Relaxed structures: Fm-3m Li2S(110) on C2/m Al2O3(100)

3 cells of Li2S(110) on 4 of Al2O3(100), with [001] along [001]; the film is strained by −0.9% and −3.3% in the plane and +0.9% along its normal. The learned potential PET-MAD placed the film on the substrate, for up to three pairs of terminations. DFT then relaxed up to 6 Å on each side of the interface, with the rest of the substrate held and the rest of the film rigid, and the same atoms of each slab alone.

The interface (64 Al, 54 Li, 96 O and 27 S atoms), relaxed in r2SCAN+rVV10:
241
Lattice="0 5.6097 0 -11.6114 0 0 0 0 53.76" pbc="T T F"
O -10.16 1.139 7.229
O -7.257 1.139 7.229
O -4.354 1.139 7.229
O -1.451 1.139 7.229
O -10.161 4.311 7.254
O -7.258 4.311 7.254
O -4.355 4.311 7.254
O -1.452 4.311 7.254
Al -8.708 5.534 7.487
Al -5.805 5.534 7.487
Al -2.902 5.534 7.487
Al 0 5.534 7.487
Al -10.159 2.719 8.067
Al -7.256 2.719 8.067
Al -4.354 2.719 8.067
Al -1.451 2.719 8.067
O -8.708 2.703 9.082
O -5.805 2.703 9.082
O -2.902 2.703 9.082
O 0.001 2.703 9.082
O -8.708 5.559 9.306
O -5.805 5.559 9.306
O -2.902 5.559 9.306
O 0.001 5.559 9.306
Al -10.159 5.522 10.273
Al -7.256 5.522 10.273
Al -4.354 5.522 10.273
Al -1.451 5.522 10.273
Al -8.708 2.798 10.964
Al -5.805 2.798 10.964
Al -2.902 2.798 10.964
Al 0.001 2.798 10.964
O -10.159 3.965 11.057
O -7.256 3.965 11.057
O -4.354 3.965 11.057
O -1.451 3.965 11.057
O -10.159 1.454 11.162
O -7.256 1.454 11.162
O -4.353 1.454 11.162
O -1.451 1.454 11.162
O -8.709 2.636 12.91
O -5.806 2.636 12.91
O -2.903 2.636 12.91
O 0 2.636 12.91
O -8.709 0.106 13.038
O -5.806 0.106 13.038
O -2.903 0.106 13.038
O 0 0.106 13.038
Al -10.16 1.284 13.08
Al -7.257 1.284 13.08
Al -4.354 1.284 13.08
Al -1.451 1.284 13.08
Al -8.709 4.162 13.848
Al -5.806 4.162 13.848
Al -2.903 4.162 13.848
Al 0 4.162 13.848
O -10.16 4.113 14.83
O -7.257 4.113 14.83
O -4.354 4.113 14.83
O -1.451 4.113 14.83
O -10.16 1.406 14.939
O -7.257 1.406 14.939
O -4.354 1.406 14.939
O -1.451 1.406 14.939
Al -8.709 1.357 15.92
Al -5.806 1.357 15.92
Al -2.903 1.357 15.92
Al 0 1.357 15.92
Al -10.16 4.235 16.689
Al -7.257 4.235 16.689
Al -4.354 4.235 16.689
Al -1.451 4.235 16.689
O -8.709 5.413 16.73
O -5.806 5.413 16.73
O -2.903 5.413 16.73
O 0 5.413 16.73
O -8.709 2.883 16.858
O -5.806 2.883 16.858
O -2.903 2.883 16.858
O 0 2.883 16.858
O -10.16 4.061 18.612
O -7.257 4.061 18.612
O -4.354 4.061 18.612
O -1.451 4.061 18.612
O -10.16 1.531 18.74
O -7.257 1.531 18.74
O -4.354 1.531 18.74
O -1.451 1.531 18.74
Al -8.709 2.709 18.782
Al -5.806 2.709 18.782
Al -2.903 2.709 18.782
Al 0 2.709 18.782
Al -10.16 5.587 19.55
Al -7.257 5.587 19.55
Al -4.354 5.587 19.55
Al -1.451 5.587 19.55
O -8.709 5.538 20.532
O -5.806 5.538 20.532
O -2.903 5.538 20.532
O 0 5.538 20.532
O -8.709 2.831 20.64
O -5.806 2.831 20.64
O -2.903 2.831 20.64
O 0 2.831 20.64
Al -10.16 2.782 21.622
Al -7.257 2.782 21.622
Al -4.354 2.782 21.622
Al -1.451 2.782 21.622
Al -8.709 0.05 22.39
Al -5.806 0.05 22.39
Al -2.903 0.05 22.39
Al 0 0.05 22.39
O -10.16 1.228 22.432
O -7.257 1.228 22.432
O -4.354 1.228 22.432
O -1.451 1.228 22.432
O -10.16 4.308 22.56
O -7.257 4.308 22.56
O -4.354 4.308 22.56
O -1.451 4.308 22.56
O -8.745 5.48 24.306
O -5.793 5.472 24.291
O -2.868 5.488 24.328
O -2.864 2.949 24.445
O -8.748 2.956 24.41
O -5.792 2.966 24.392
Al -7.27 4.117 24.45
O -0.007 5.498 24.369
O -0.007 2.945 24.51
Al -10.175 4.136 24.51
Al -4.33 4.125 24.466
Al -1.442 4.138 24.525
Al -8.764 1.406 25.212
Al -5.783 1.406 25.166
Al -2.857 1.404 25.273
Al -0.006 1.403 25.366
O -7.268 1.373 26.082
O -4.343 1.374 26.168
O -10.142 1.374 26.322
O -7.285 4.234 26.268
O -4.315 4.235 26.304
O -1.461 1.373 26.365
O -10.166 4.234 26.407
O -1.449 4.234 26.444
Al -5.811 4.211 27.207
Al -8.673 4.212 27.33
Al -11.6 4.212 27.431
Al -2.937 4.212 27.385
Al -7.207 1.398 27.867
O -5.839 0.141 28.037
Al -4.447 1.397 28
O -5.838 2.655 28.003
O -8.574 0.131 28.239
Al -10.064 1.4 28.237
O -8.578 2.666 28.205
O -3.029 0.124 28.327
Al -1.499 1.399 28.286
O -3.027 2.675 28.297
O -11.576 0.118 28.393
O -11.576 2.683 28.368
Li -11.475 0.026 30.44
Li -7.664 0.06 30.422
Li -3.59 0.052 30.409
Li -11.476 2.817 30.427
Li -3.594 2.786 30.407
Li -7.65 2.763 30.454
S -5.586 1.425 30.624
S -9.621 1.425 30.682
S -1.7 1.424 30.703
S -7.585 4.227 32.428
S -3.674 4.228 32.446
Li -5.613 0.024 32.494
Li -5.609 2.822 32.498
S -11.45 4.227 32.49
Li -9.54 0.015 32.556
Li -1.748 0.013 32.577
Li -9.543 2.832 32.557
Li -1.748 2.833 32.576
Li -11.439 0.007 34.538
Li -7.562 0.004 34.511
Li -3.704 0.004 34.518
S -5.634 1.422 34.541
Li -11.44 2.837 34.538
Li -7.562 2.84 34.51
Li -3.704 2.841 34.518
S -9.5 1.422 34.553
S -1.765 1.422 34.561
Li -9.503 0.036 36.556
Li -5.633 0.036 36.556
Li -1.762 0.036 36.556
Li -9.504 2.808 36.556
Li -5.633 2.808 36.556
Li -1.763 2.808 36.556
S -11.439 4.227 36.556
S -7.568 4.227 36.556
S -3.698 4.227 36.556
Li -11.439 0.003 38.575
Li -7.569 0.003 38.575
Li -3.698 0.003 38.575
S -9.504 1.422 38.575
S -5.633 1.422 38.575
S -1.763 1.422 38.575
Li -11.439 2.841 38.576
Li -7.568 2.841 38.576
Li -3.698 2.841 38.576
Li -9.503 0.036 40.595
Li -5.633 0.036 40.595
Li -1.762 0.036 40.595
Li -9.504 2.808 40.595
Li -5.633 2.808 40.595
Li -1.763 2.808 40.595
S -11.439 4.227 40.595
S -7.568 4.227 40.595
S -3.698 4.227 40.595
Li -11.437 0.004 42.603
Li -7.567 0.004 42.603
Li -3.696 0.004 42.603
S -9.502 1.422 42.585
S -5.632 1.422 42.585
S -1.762 1.422 42.585
Li -11.439 2.84 42.602
Li -7.568 2.84 42.602
Li -3.697 2.84 42.602
Li -9.504 0.055 44.606
Li -5.633 0.055 44.606
Li -1.763 0.055 44.606
Li -9.503 2.791 44.607
Li -5.633 2.791 44.607
Li -1.762 2.791 44.607
S -11.438 4.228 44.649
S -7.568 4.228 44.649
S -3.697 4.228 44.649
Li -11.437 0.145 46.544
Li -7.567 0.145 46.544
Li -3.696 0.145 46.544
Li -11.437 2.697 46.538
Li -7.567 2.697 46.538
Li -3.696 2.697 46.538
S -9.501 1.422 46.602
S -5.63 1.422 46.602
S -1.76 1.422 46.602

The strained slab of Fm-3m Li2S(110) alone (54 Li and 27 S atoms), relaxed in r2SCAN+rVV10:
81
Lattice="0 5.6097 0 -11.6114 0 0 0 0 30.24" pbc="T T F"
S -9.498 1.418 7.094
S -5.628 1.419 7.095
S -1.757 1.419 7.094
Li -11.434 0.141 7.154
Li -7.564 0.142 7.157
Li -3.693 0.143 7.158
Li -11.433 2.693 7.161
Li -7.564 2.695 7.157
Li -3.694 2.696 7.156
S -11.435 4.224 9.048
S -7.564 4.224 9.048
S -3.694 4.224 9.048
Li -9.503 0.047 9.087
Li -5.632 0.048 9.089
Li -1.76 0.047 9.088
Li -9.496 2.791 9.09
Li -5.627 2.79 9.088
Li -1.758 2.791 9.087
Li -11.434 0.002 11.094
Li -7.563 0.002 11.093
Li -3.693 0.001 11.092
S -9.5 1.418 11.111
S -5.63 1.419 11.11
S -1.759 1.419 11.11
Li -11.437 2.835 11.093
Li -7.567 2.836 11.094
Li -3.695 2.836 11.095
Li -9.501 0.032 13.1
Li -5.631 0.032 13.1
Li -1.76 0.032 13.1
Li -9.502 2.804 13.1
Li -5.631 2.804 13.1
Li -1.761 2.804 13.1
S -11.437 4.223 13.1
S -7.566 4.223 13.1
S -3.696 4.223 13.1
Li -11.437 0 15.12
Li -7.566 0 15.12
Li -3.696 0 15.12
S -9.501 1.418 15.119
S -5.631 1.418 15.119
S -1.76 1.418 15.119
Li -11.437 2.837 15.12
Li -7.566 2.837 15.12
Li -3.696 2.837 15.12
Li -9.501 0.032 17.139
Li -5.631 0.032 17.139
Li -1.76 0.032 17.139
Li -9.502 2.804 17.139
Li -5.631 2.804 17.139
Li -1.761 2.804 17.139
S -11.437 4.223 17.139
S -7.566 4.223 17.139
S -3.696 4.223 17.139
Li -11.435 0.001 19.147
Li -7.565 0.001 19.147
Li -3.694 0.001 19.147
S -9.5 1.419 19.129
S -5.63 1.419 19.129
S -1.759 1.419 19.129
Li -11.436 2.837 19.146
Li -7.566 2.837 19.146
Li -3.695 2.837 19.146
Li -9.502 0.051 21.15
Li -5.631 0.051 21.15
Li -1.761 0.051 21.15
Li -9.501 2.787 21.151
Li -5.631 2.787 21.151
Li -1.76 2.787 21.151
S -11.436 4.224 21.193
S -7.566 4.224 21.193
S -3.695 4.224 21.193
Li -11.435 0.141 23.088
Li -7.564 0.141 23.088
Li -3.694 0.141 23.088
S -9.498 1.419 23.147
S -5.628 1.419 23.147
S -1.757 1.419 23.147
Li -11.435 2.694 23.082
Li -7.564 2.694 23.082
Li -3.694 2.694 23.082
